Relaxed structures from a DFT study of an O vacancy holding one H in amorphous In-Ga-Zn oxide (In:Ga:Zn = 1:2:1)

They can include metastable forms and reference structures, such as a clean host or a free molecule. Learned potentials proposed many of the starting structures, and made any amorphous part.

A periodic cell (Ga36HIn18O98Zn18, charge +1), relaxed in r2SCAN:
171
Lattice="13.0226 0 0 0 13.0226 0 0 0 13.0226" pbc="T T T"
Ga 3.848 2.474 0.005
O 5.161 4.728 0.022
Ga 2.482 8.176 0.187
O 0.836 12.107 0.229
O 10.923 12.963 0.158
Zn 7.04 1.526 0.265
O 2.11 6.383 0.487
O 6.473 9.179 0.466
Ga 5.928 7.416 0.624
Zn 8.959 6.875 0.717
O 4.049 11.042 0.826
O 10.857 2.925 0.912
O 7.315 3.601 0.947
Ga 10.796 9.12 0.945
O 5.999 12.965 1.045
Zn 2.171 11.126 1.277
O 11.917 7.635 1.396
O 1.769 9.237 1.428
O 8.604 1.242 1.489
In 12.283 12.216 1.589
O 4.553 2.434 1.714
O 9.869 5.407 1.668
O 9.226 8.542 1.727
In 5.946 10.804 1.835
O 11.771 10.303 1.902
In 9.09 3.225 2.108
In 5.566 4.429 2.103
Zn 12.414 2.904 2.311
In 1.609 5.474 2.264
Ga 11.474 6.11 2.329
O 5.679 6.612 2.254
O 8.068 11.334 2.252
Zn 0.221 8.648 2.43
O 12.737 4.785 2.5
O 1.432 2.348 2.631
Zn 5.092 0.656 2.666
Ga 8.293 0.06 2.812
O 3.338 4.6 2.791
O 12.273 0.908 2.932
Ga 3.202 2.777 3.023
Ga 8.475 9.646 3.003
O 1.04 11.933 2.985
O 6.709 9.21 3.249
Ga 1.148 0.75 3.517
O 1.117 7.018 3.478
O 10.674 3.062 3.628
O 5.239 11.783 3.633
Ga 5.599 7.823 3.698
O 6.878 0.864 3.78
O 3.525 1.134 3.843
O 8.066 3.983 3.831
O 4.04 8.803 3.761
O 9.705 0.07 4.045
O 5.266 3.685 4.067
O 11.178 6.446 4.199
O 12.717 9.155 4.239
Ga 11.003 1.361 4.271
O 9.62 9.755 4.419
Ga 0.329 10.845 4.43
Zn 3.906 10.669 4.468
In 9.741 4.87 4.707
In 2.302 8.186 4.729
Zn 11.004 8.453 4.748
In 6.863 2.71 5.044
O 2.007 10.305 5.02
Ga 6.217 12.551 5.047
Zn 0.009 6.023 5.079
O 5.838 6.655 5.08
O 1.259 0.748 5.338
Ga 4.893 5.071 5.258
In 9.842 11.546 5.436
O 12.136 11.773 5.444
O 0.646 4.198 5.53
O 7.643 11.67 5.762
In 3.322 0.73 5.949
O 3.277 5.536 5.924
O 11.647 1.378 5.981
O 8.894 6.294 6.055
O 1.095 7.271 6.146
O 4.011 11.804 6.13
O 5.717 0.958 6.187
O 10.402 3.873 6.35
Zn 12.233 3.229 6.35
Ga 12.931 0.09 6.533
Ga 2.2 4.1 6.457
O 8.117 2.096 6.59
O 6.035 4.323 6.577
Zn 7.074 6.089 6.57
O 3.552 8.618 6.616
O 3.329 2.678 6.686
O 10.843 8.555 6.845
In 2.475 10.638 7.122
O 11.882 6.18 7.207
Ga 10.175 6.777 7.261
Zn 12.8 8.133 7.336
Zn 7.239 10.941 7.52
O 10.214 11.532 7.503
Ga 7.018 0.997 7.617
Ga 9.491 2.924 7.555
In 2.514 6.914 7.642
O 1.461 12.537 7.577
Ga 5.015 8.488 7.742
Zn 4.901 3.204 7.766
O 0.661 9.773 7.825
O 6.468 7.358 7.935
O 8.41 9.489 8.029
Ga 10.212 9.783 8.103
O 2.012 4.895 8.188
O 5.572 10.174 8.189
O 12.358 3.382 8.264
O 12.223 0.266 8.505
O 7.47 12.552 8.565
O 9.538 1.484 8.73
O 6.134 2.037 8.826
Ga 10.378 12.903 8.768
In 12.91 5.318 8.857
O 9.229 6.858 8.925
O 9.151 4.041 9.001
O 0.865 7.272 9.013
O 3.93 7.652 8.994
Ga 7.798 8.059 8.952
O 2.869 10.598 9.218
Ga 0.742 12.332 9.26
O 4.068 3.379 9.601
Ga 4.605 10.69 9.7
In 12.689 2.16 9.809
In 1.24 9.227 9.794
O 10.853 9.305 9.759
Ga 2.636 4.425 9.925
Ga 9.706 5.427 10.061
O 11.47 5.856 10.273
Ga 5.543 2.686 10.437
O 0.925 3.926 10.436
O 0.33 10.999 10.441
O 10.227 12.136 10.406
Zn 6.975 12.695 10.393
O 1.059 0.716 10.46
In 8.884 2.598 10.54
O 5.056 12.233 10.566
O 7.964 8.577 10.749
Ga 3.933 7.753 10.819
O 5.19 9.266 10.8
O 6.969 3.713 10.899
O 3.321 5.875 10.855
Zn 11.568 10.866 10.911
O 10.969 2.263 11.05
Ga 9.768 8.765 11.143
O 2.408 8.65 11.435
O 8.056 0.945 11.586
O 9.171 4.652 11.693
H 12.95 8.012 11.652
Ga 6.741 9.621 11.729
Ga 12.058 6.764 11.832
O 7.433 11.302 11.77
O 5.29 1.797 12.037
O 10.282 7.398 12.25
Ga 1.254 0.576 12.306
In 9.227 12.208 12.258
Zn 0.695 3.887 12.391
Ga 7.095 4.682 12.437
O 10.305 10.117 12.38
In 4.6 12.588 12.539
Ga 3.522 5.482 12.645
Ga 11.35 1.658 12.728
O 2.636 3.796 12.726
O 4.309 7.433 12.732
O 0.159 1.987 12.813
O 12.422 5.25 12.794
O 7.305 6.48 12.848
O 2.97 0.842 12.852
Zn 10.647 4.567 12.909

A periodic cell (Ga36HIn18O98Zn18, charge +1), relaxed in HSE06:
171
Lattice="13.0226 0 0 0 13.0226 0 0 0 13.0226" pbc="T T T"
O 5.162 4.742 0.021
Ga 2.479 8.161 0.167
O 0.831 12.124 0.229
O 10.903 12.968 0.154
Zn 7.054 1.528 0.265
O 2.13 6.375 0.499
O 6.443 9.193 0.461
Ga 5.916 7.424 0.623
Zn 8.963 6.876 0.727
O 10.852 2.925 0.913
Ga 10.792 9.113 0.937
O 4.052 11.077 0.854
O 7.312 3.621 0.966
O 6.001 12.972 1.042
Zn 2.16 11.115 1.267
O 11.906 7.633 1.407
O 1.766 9.227 1.398
O 8.606 1.27 1.51
In 12.269 12.201 1.563
O 4.531 2.438 1.694
O 9.884 5.406 1.666
O 9.217 8.558 1.717
In 5.941 10.815 1.85
O 11.759 10.304 1.881
In 9.096 3.241 2.118
In 5.531 4.433 2.087
O 5.639 6.622 2.247
Zn 12.407 2.913 2.319
In 1.636 5.501 2.282
Ga 11.488 6.099 2.327
O 8.051 11.347 2.279
Zn 0.224 8.645 2.419
O 12.772 4.796 2.477
O 1.409 2.283 2.628
Zn 5.121 0.675 2.671
Ga 8.31 0.071 2.812
O 3.315 4.557 2.813
O 12.241 0.872 2.919
Ga 3.164 2.739 2.988
Ga 8.469 9.652 3.001
O 1.011 11.908 2.978
O 6.706 9.208 3.232
Ga 1.074 0.711 3.517
O 1.149 7.034 3.487
O 10.709 3.06 3.624
Ga 5.593 7.829 3.693
O 5.257 11.788 3.657
O 6.902 0.884 3.782
O 4.043 8.812 3.797
O 3.597 1.173 3.86
O 8.132 3.967 3.86
O 5.336 3.738 4.048
O 9.697 0.076 4.069
O 11.191 6.425 4.197
O 12.702 9.151 4.222
Ga 11.001 1.359 4.271
O 9.613 9.755 4.415
Ga 0.32 10.83 4.43
Zn 3.918 10.677 4.51
In 9.776 4.864 4.732
Zn 10.997 8.45 4.748
In 2.31 8.199 4.753
In 6.881 2.732 5.04
O 1.993 10.296 5.029
Ga 6.267 12.569 5.027
Zn 0.034 6.02 5.075
O 5.846 6.668 5.074
O 1.283 0.695 5.32
Ga 4.912 5.083 5.255
In 9.841 11.538 5.431
O 12.131 11.762 5.441
O 0.656 4.197 5.542
O 7.658 11.664 5.762
In 3.345 0.742 5.92
O 3.298 5.526 5.931
O 11.693 1.375 5.956
O 8.914 6.276 6.07
O 5.724 0.94 6.178
O 1.107 7.265 6.151
O 3.955 11.812 6.157
Zn 12.242 3.224 6.372
O 10.401 3.834 6.356
Ga 12.939 0.074 6.52
Ga 2.212 4.104 6.46
O 8.09 2.107 6.603
O 6.038 4.328 6.574
Zn 7.08 6.109 6.562
O 3.544 8.615 6.634
O 3.319 2.668 6.696
O 10.839 8.553 6.85
In 2.447 10.65 7.131
O 11.877 6.182 7.228
Ga 10.176 6.786 7.277
Zn 12.804 8.12 7.342
Zn 7.239 10.943 7.525
O 10.208 11.531 7.495
Ga 6.992 1.001 7.619
Ga 9.463 2.924 7.564
In 2.518 6.915 7.647
O 1.417 12.522 7.593
Ga 5.011 8.491 7.75
Zn 4.894 3.216 7.767
O 0.661 9.759 7.83
O 6.475 7.375 7.93
O 8.409 9.489 8.04
Ga 10.205 9.786 8.099
O 2.018 4.904 8.186
O 5.571 10.172 8.192
O 12.383 3.394 8.278
O 12.2 0.288 8.508
O 7.449 12.56 8.564
O 9.525 1.484 8.734
O 6.113 2.037 8.828
Ga 10.371 12.908 8.757
In 12.916 5.326 8.86
O 9.219 6.851 8.931
O 9.147 4.034 9.014
O 0.877 7.272 9.015
O 3.949 7.62 8.991
Ga 7.797 8.06 8.957
O 2.881 10.568 9.207
Ga 0.694 12.351 9.265
O 4.079 3.407 9.609
Ga 4.605 10.684 9.701
In 12.677 2.174 9.816
In 1.251 9.233 9.785
O 10.831 9.295 9.753
Ga 2.636 4.433 9.92
Ga 9.705 5.424 10.062
O 11.467 5.858 10.261
Ga 5.547 2.701 10.437
O 0.93 3.93 10.429
O 0.326 10.994 10.425
O 10.243 12.127 10.386
Zn 6.965 12.691 10.396
O 1.026 0.725 10.461
In 8.889 2.599 10.546
O 5.055 12.207 10.599
Ga 3.934 7.75 10.81
O 7.958 8.573 10.753
O 5.194 9.259 10.793
O 6.979 3.706 10.919
O 3.312 5.878 10.855
Zn 11.566 10.833 10.895
O 10.964 2.26 11.054
Ga 9.758 8.76 11.144
O 2.404 8.638 11.42
O 8.069 0.944 11.584
H 12.943 8.016 11.646
O 9.173 4.657 11.691
Ga 6.737 9.624 11.729
Ga 12.05 6.762 11.818
O 7.462 11.29 11.752
O 5.29 1.802 12.026
In 9.244 12.205 12.212
Ga 1.246 0.584 12.301
O 10.283 7.402 12.25
Zn 0.699 3.892 12.381
O 10.308 10.109 12.37
Ga 7.1 4.686 12.45
Ga 3.524 5.479 12.632
In 4.596 12.594 12.553
Ga 11.345 1.66 12.733
O 2.644 3.795 12.715
O 4.305 7.437 12.719
O 2.969 0.843 12.812
O 0.15 1.991 12.805
O 12.42 5.254 12.774
Zn 10.65 4.566 12.911
O 7.3 6.482 12.869
Ga 3.845 2.469 13.005

A periodic cell (Ga36In18O99Zn18), relaxed in r2SCAN:
171
Lattice="13.0226 0 0 0 13.0226 0 0 0 13.0226" pbc="T T T"
O 10.976 12.96 0.142
O 0.892 12.172 0.238
Zn 7.08 1.543 0.297
O 2.171 6.562 0.425
O 6.458 9.198 0.429
Ga 5.981 7.422 0.565
Zn 9.012 6.866 0.735
O 4.069 11.133 0.785
O 10.878 2.9 0.903
O 7.301 3.585 0.983
Ga 10.802 9.166 0.977
Zn 2.206 11.039 1.122
O 6.026 13.012 1.066
O 1.481 9.292 1.281
O 11.889 7.665 1.443
O 8.614 1.237 1.556
In 12.325 12.21 1.593
O 9.903 5.389 1.681
O 9.216 8.554 1.722
O 4.525 2.449 1.751
In 5.943 10.833 1.797
O 11.631 10.379 2.019
In 9.105 3.222 2.122
In 5.51 4.442 2.111
In 1.635 5.573 2.14
O 5.609 6.622 2.186
Zn 12.418 2.929 2.335
O 8.046 11.342 2.268
Ga 11.487 6.121 2.356
O 12.779 4.823 2.47
Zn 0.172 8.686 2.529
O 1.364 2.325 2.619
Zn 5.052 0.677 2.682
O 3.286 4.611 2.804
Ga 8.21 0.065 2.87
O 12.233 0.89 2.942
Ga 3.118 2.783 2.991
Ga 8.451 9.651 3.001
O 1.006 11.926 3.043
O 6.679 9.204 3.2
Ga 1.103 0.743 3.546
O 1.114 7.036 3.469
O 10.701 3.073 3.629
Ga 5.559 7.828 3.642
O 5.176 11.784 3.565
O 3.993 8.799 3.729
O 6.785 0.843 3.829
O 3.448 1.158 3.86
O 8.08 3.962 3.85
O 9.634 0.088 4.094
O 5.27 3.727 4.078
O 11.166 6.452 4.215
Ga 10.972 1.347 4.269
O 12.674 9.16 4.322
Zn 3.811 10.694 4.341
O 9.543 9.746 4.466
Ga 0.295 10.858 4.482
In 9.733 4.873 4.726
In 2.319 8.149 4.761
Zn 10.949 8.465 4.786
In 6.833 2.694 5.043
Zn 0.016 6.019 5.046
O 5.837 6.682 5.04
O 1.993 10.297 5.048
Ga 6.005 12.512 5.133
Ga 4.889 5.102 5.262
O 1.176 0.813 5.37
O 0.635 4.199 5.503
In 9.753 11.56 5.461
O 12.106 11.754 5.52
O 7.522 11.678 5.769
O 3.271 5.587 5.907
In 3.225 0.757 5.976
O 11.582 1.362 5.987
O 4.091 11.862 6.009
O 8.879 6.315 6.061
O 5.672 1.028 6.23
O 1.091 7.248 6.157
Zn 12.237 3.192 6.307
O 10.412 3.88 6.356
Ga 2.197 4.14 6.419
Ga 12.886 0.084 6.606
O 8.115 2.105 6.578
O 6.02 4.369 6.591
Zn 7.053 6.127 6.562
O 3.557 8.63 6.619
O 3.308 2.709 6.692
O 10.829 8.564 6.887
In 2.55 10.607 7.118
O 11.856 6.168 7.188
Ga 10.159 6.773 7.278
Zn 12.789 8.114 7.333
Ga 9.506 2.901 7.544
Zn 7.188 10.954 7.536
O 10.152 11.544 7.515
O 1.517 12.524 7.516
Ga 7.015 1.016 7.616
In 2.475 6.944 7.707
Zn 4.898 3.208 7.759
Ga 5.006 8.531 7.768
O 6.451 7.398 7.947
O 0.831 9.637 7.91
O 8.363 9.507 8.064
Ga 10.168 9.803 8.123
O 5.444 10.272 8.138
O 12.369 3.302 8.226
O 2.002 4.89 8.151
O 12.255 0.257 8.477
O 7.405 12.562 8.575
O 9.506 1.46 8.72
O 6.167 2.09 8.823
In 12.879 5.23 8.81
Ga 10.437 12.922 8.766
O 9.202 6.849 8.938
O 9.182 4.033 8.987
O 0.782 7.168 9.012
O 3.901 7.736 9.013
Ga 7.788 8.058 8.987
O 2.843 10.997 9.234
Ga 1.239 12.17 9.333
O 4.087 3.412 9.614
In 12.763 2.024 9.738
Ga 4.592 10.858 9.706
O 10.853 9.322 9.761
Ga 2.606 4.41 9.888
In 0.995 9.057 9.949
Ga 9.699 5.417 10.067
O 11.468 5.862 10.22
O 1.225 0.663 10.433
Ga 5.578 2.722 10.433
O 0.921 3.816 10.386
O 0.363 10.989 10.435
O 10.219 12.129 10.392
Zn 7.026 12.756 10.421
In 8.944 2.603 10.543
O 5.098 12.366 10.592
O 5.206 9.412 10.736
O 3.093 5.924 10.778
Ga 3.971 7.86 10.836
O 7.965 8.595 10.775
O 7.005 3.759 10.885
Zn 11.607 10.921 10.888
O 11.03 2.188 10.991
Ga 9.778 8.798 11.164
O 2.523 8.843 11.395
O 8.109 0.978 11.621
O 9.247 4.589 11.687
Ga 6.735 9.685 11.706
Ga 12.001 6.735 11.783
O 0.013 8.212 11.78
O 7.468 11.343 11.783
O 5.345 1.857 12.048
O 10.256 7.37 12.206
Ga 1.331 0.63 12.302
Zn 0.71 3.887 12.337
In 9.269 12.219 12.273
O 4.654 7.161 12.388
O 10.323 10.131 12.397
Ga 7.049 4.64 12.469
Ga 3.532 5.593 12.539
In 4.612 12.732 12.557
Ga 11.392 1.655 12.696
O 3.015 1.013 12.844
O 0.187 2.001 12.76
O 2.595 3.924 12.825
O 12.457 5.268 12.77
Zn 10.69 4.556 12.937
O 7.369 6.394 12.927
Ga 1.57 8.215 12.853
Ga 3.93 2.669 13.02
O 5.085 4.557 13.004

A periodic cell (Ga36HIn18O98Zn18, net moment 1 μB), relaxed in r2SCAN:
171
Lattice="13.0226 0 0 0 13.0226 0 0 0 13.0226" pbc="T T T"
Ga 3.968 2.7 -0.001
Ga 1.399 8.078 0.058
O 0.97 12.058 0.097
O 11.007 12.983 0.12
Zn 7.071 1.491 0.261
O 6.512 9.187 0.444
Zn 9.121 6.895 0.564
Ga 6.052 7.397 0.567
O 2.186 6.54 0.668
O 10.89 2.973 0.83
O 3.994 11.079 0.805
O 7.348 3.576 0.931
O 5.973 12.959 1.01
Ga 10.913 9.236 1.105
O 1.332 9.307 1.419
O 8.599 1.242 1.542
Zn 2.209 11.024 1.457
In 12.382 12.24 1.521
O 9.925 5.421 1.575
O 9.261 8.562 1.634
O 4.601 2.431 1.734
O 11.945 7.758 1.669
In 5.9 10.808 1.781
In 9.146 3.241 2.058
In 5.631 4.409 2.077
O 5.778 6.566 2.189
O 11.52 10.557 2.165
O 8.012 11.338 2.21
Zn 12.448 2.952 2.272
Ga 11.46 6.118 2.345
O 12.769 4.85 2.383
In 1.654 5.541 2.4
Zn 5.031 0.618 2.643
O 1.427 2.438 2.623
Ga 8.206 0.047 2.836
O 3.406 4.641 2.773
O 12.328 0.904 2.88
Zn 0.352 8.491 2.854
Ga 8.419 9.64 2.893
Ga 3.219 2.824 2.978
O 1.105 11.955 2.952
O 6.664 9.187 3.171
Ga 1.232 0.812 3.49
O 10.732 3.063 3.569
Ga 5.613 7.766 3.632
O 5.082 11.684 3.56
O 6.748 0.758 3.795
O 3.423 1.143 3.803
O 8.091 3.911 3.816
O 1.151 6.964 3.813
O 3.975 8.589 3.785
O 9.649 0.081 4.045
O 5.296 3.644 4.039
Ga 11.009 1.329 4.178
O 11.079 6.43 4.199
O 9.46 9.732 4.399
Zn 3.793 10.485 4.395
Ga 0.353 10.878 4.396
O 12.539 9.182 4.498
Zn 10.736 8.354 4.645
In 9.697 4.84 4.762
In 6.845 2.614 4.995
O 5.898 6.628 5.036
O 1.96 10.256 5.054
Ga 5.922 12.435 5.11
Ga 4.934 5.045 5.197
In 2.668 7.678 5.162
O 1.237 0.815 5.313
Zn 12.933 6.107 5.37
In 9.718 11.539 5.396
O 12.151 11.734 5.458
O 0.642 4.29 5.555
O 3.28 5.627 5.638
O 7.487 11.666 5.735
O 11.623 1.336 5.894
In 3.276 0.865 5.965
O 4.094 11.898 6.011
O 8.864 6.296 6.1
O 5.592 1.023 6.157
Zn 12.249 3.172 6.217
O 10.368 3.723 6.311
Ga 12.927 0.1 6.478
Ga 2.191 4.384 6.52
O 1.074 7.336 6.503
Zn 12.862 8.899 6.469
O 8.033 2.005 6.582
O 6.016 4.354 6.571
Zn 7.028 6.114 6.626
O 3.714 8.855 6.599
O 3.264 2.865 6.677
O 10.852 8.563 6.796
O 11.78 5.992 7.079
In 2.617 10.694 7.127
Ga 10.193 6.799 7.267
Ga 9.416 2.821 7.513
Zn 7.216 10.902 7.489
O 10.137 11.491 7.456
O 1.531 12.55 7.471
Ga 6.863 0.97 7.601
Zn 4.849 3.311 7.77
Ga 4.897 8.434 7.9
O 0.898 9.671 7.86
O 8.356 9.392 7.955
O 12.568 3.182 8.106
O 6.335 7.278 8.104
Ga 10.145 9.742 8.067
O 1.962 5.229 8.194
O 5.595 10.127 8.241
O 12.273 0.177 8.411
In 1.625 7.799 8.523
O 7.37 12.534 8.536
O 9.565 1.413 8.708
In 12.826 5.152 8.694
Ga 10.439 12.856 8.725
O 5.983 2.025 8.79
O 8.983 3.949 8.922
O 9.207 6.828 8.919
Ga 7.757 8.021 8.981
O 3.614 7.945 9.143
Ga 0.83 12.324 9.155
O 2.966 11.023 9.318
O 4.096 3.617 9.611
O 10.784 9.277 9.712
Ga 4.745 10.86 9.687
In 12.773 2.14 9.792
O 0.31 6.93 9.833
Ga 2.593 4.618 9.858
Ga 9.562 5.322 9.995
O 11.344 5.34 10.159
O 0.379 11.019 10.349
O 1.136 0.685 10.416
Ga 5.503 2.736 10.408
O 0.99 3.825 10.387
O 10.306 12.065 10.354
Zn 7.11 12.721 10.416
In 8.92 2.545 10.522
O 5.217 12.349 10.616
O 7.975 8.556 10.767
Zn 11.641 10.736 10.781
O 6.984 3.68 10.858
O 3.052 6.03 10.931
O 5.137 9.424 10.867
O 11.015 2.182 10.968
Ga 3.857 7.887 10.981
Ga 9.803 8.719 11.163
Ga 12.217 6.6 11.313
In 2.164 10.806 11.368
O 8.159 0.915 11.624
O 9.159 4.55 11.682
O 2.354 8.784 11.653
Ga 6.757 9.649 11.714
O 7.597 11.256 11.711
O 5.307 1.832 12.011
O 10.453 7.238 11.987
In 9.362 12.151 12.233
Ga 1.339 0.671 12.282
Zn 0.769 3.925 12.347
H 12.996 7.943 12.28
Ga 7.153 4.63 12.405
O 10.477 10.033 12.399
O 4.607 7.211 12.526
In 4.518 12.709 12.528
O 12.525 5.33 12.626
Ga 11.386 1.685 12.677
Ga 3.533 5.61 12.678
O 0.188 2.005 12.787
Zn 10.756 4.641 12.795
O 7.424 6.415 12.835
O 2.986 1.056 12.911
O 2.623 3.936 12.875
O 5.125 4.564 12.994

A periodic cell (Ga36HIn18O98Zn18, net moment 1 μB), relaxed in HSE06:
171
Lattice="13.0226 0 0 0 13.0226 0 0 0 13.0226" pbc="T T T"
Ga 1.422 8.075 0.044
O 0.927 12.081 0.115
O 10.975 12.992 0.124
Zn 7.078 1.488 0.268
O 6.487 9.197 0.443
Zn 9.124 6.892 0.568
Ga 6.043 7.403 0.571
O 2.204 6.537 0.663
O 10.88 2.974 0.84
O 3.999 11.105 0.836
O 7.345 3.597 0.954
O 5.967 12.967 1.014
Ga 10.909 9.228 1.088
O 1.344 9.29 1.408
Zn 2.183 11.023 1.411
In 12.35 12.23 1.516
O 8.586 1.265 1.572
O 9.939 5.425 1.576
O 9.252 8.576 1.615
O 4.571 2.431 1.718
O 11.933 7.758 1.678
In 5.89 10.813 1.802
In 9.146 3.251 2.074
In 5.591 4.41 2.06
O 11.502 10.551 2.14
O 5.741 6.568 2.184
O 7.988 11.345 2.237
Zn 12.436 2.969 2.29
O 12.798 4.869 2.373
In 1.673 5.575 2.403
Ga 11.469 6.115 2.352
O 1.39 2.375 2.606
Zn 5.041 0.629 2.655
Ga 8.201 0.054 2.845
O 3.372 4.599 2.792
Zn 0.353 8.489 2.845
O 12.296 0.867 2.88
Ga 3.165 2.789 2.934
Ga 8.414 9.642 2.884
O 1.08 11.936 2.951
O 6.664 9.175 3.155
Ga 1.169 0.773 3.49
O 10.755 3.056 3.568
Ga 5.612 7.765 3.631
O 5.09 11.678 3.585
O 6.75 0.765 3.807
O 3.45 1.164 3.805
O 1.177 6.977 3.817
O 3.98 8.585 3.816
O 8.15 3.891 3.851
O 5.363 3.689 4.019
O 9.634 0.083 4.067
Ga 11 1.324 4.178
O 11.08 6.423 4.199
O 9.457 9.734 4.388
Zn 3.802 10.479 4.439
Ga 0.36 10.883 4.41
O 12.553 9.186 4.495
Zn 10.75 8.367 4.644
In 9.72 4.843 4.79
In 6.859 2.62 4.987
O 5.906 6.637 5.036
O 1.958 10.275 5.082
Ga 5.926 12.442 5.117
Ga 4.953 5.051 5.192
In 2.685 7.67 5.183
O 1.257 0.768 5.303
Zn 12.951 6.1 5.373
In 9.687 11.531 5.391
O 12.148 11.726 5.463
O 0.648 4.284 5.57
O 3.294 5.62 5.632
O 7.482 11.662 5.739
In 3.289 0.876 5.933
O 11.658 1.339 5.87
O 4.086 11.918 6.033
O 8.874 6.287 6.113
O 5.6 1.026 6.154
Zn 12.25 3.167 6.245
O 10.364 3.704 6.323
Ga 12.927 0.087 6.47
Ga 2.204 4.379 6.514
O 1.091 7.328 6.509
Zn 12.881 8.895 6.467
O 8.012 2.024 6.595
O 6.009 4.362 6.575
Zn 7.028 6.122 6.628
O 3.713 8.867 6.609
O 3.262 2.854 6.677
O 10.858 8.565 6.796
O 11.779 5.997 7.074
In 2.604 10.708 7.143
Ga 10.197 6.809 7.272
O 10.118 11.492 7.442
Ga 9.393 2.831 7.526
Zn 7.227 10.907 7.499
O 1.498 12.535 7.49
Ga 6.849 0.982 7.605
Zn 4.844 3.312 7.771
Ga 4.9 8.438 7.902
O 0.913 9.648 7.868
O 8.364 9.39 7.96
O 12.572 3.197 8.131
O 6.342 7.289 8.107
Ga 10.147 9.746 8.057
O 1.964 5.214 8.187
O 5.615 10.117 8.245
O 12.24 0.197 8.388
In 1.637 7.798 8.523
O 7.349 12.546 8.539
O 9.546 1.419 8.714
In 12.834 5.168 8.675
Ga 10.422 12.866 8.708
O 5.971 2.026 8.8
O 8.975 3.949 8.939
O 9.209 6.826 8.92
Ga 7.763 8.022 8.984
O 3.62 7.925 9.137
Ga 0.762 12.376 9.153
O 3.009 10.988 9.299
O 4.103 3.631 9.616
O 10.782 9.274 9.697
Ga 4.775 10.841 9.692
In 12.758 2.189 9.826
O 0.32 6.928 9.823
Ga 2.596 4.622 9.851
Ga 9.569 5.323 9.996
O 11.351 5.346 10.132
O 0.379 11.045 10.33
O 10.331 12.063 10.331
O 1.089 0.709 10.415
Ga 5.506 2.751 10.411
O 1.001 3.835 10.39
Zn 7.098 12.723 10.425
In 8.917 2.554 10.532
O 5.219 12.312 10.657
O 7.989 8.551 10.768
Zn 11.649 10.712 10.766
O 6.991 3.674 10.883
O 3.06 6.027 10.925
O 5.167 9.399 10.855
O 11 2.188 10.981
Ga 3.87 7.88 10.972
Ga 9.814 8.709 11.151
Ga 12.223 6.585 11.298
In 2.173 10.789 11.29
O 8.167 0.917 11.621
O 2.371 8.785 11.64
O 9.163 4.561 11.678
Ga 6.773 9.645 11.72
O 7.63 11.242 11.694
O 5.301 1.835 12.002
O 10.469 7.236 11.975
In 9.38 12.154 12.181
Ga 1.317 0.663 12.278
Zn 0.781 3.926 12.347
H 13.011 7.942 12.28
Ga 7.151 4.636 12.422
O 10.492 10.019 12.379
O 4.616 7.202 12.512
In 4.512 12.703 12.547
O 12.524 5.322 12.606
Ga 11.376 1.69 12.689
Ga 3.542 5.607 12.665
O 0.174 2.009 12.765
Zn 10.755 4.642 12.804
O 2.978 1.044 12.863
O 2.636 3.935 12.869
O 7.42 6.419 12.853
Ga 3.958 2.683 13.003
O 5.129 4.57 12.993
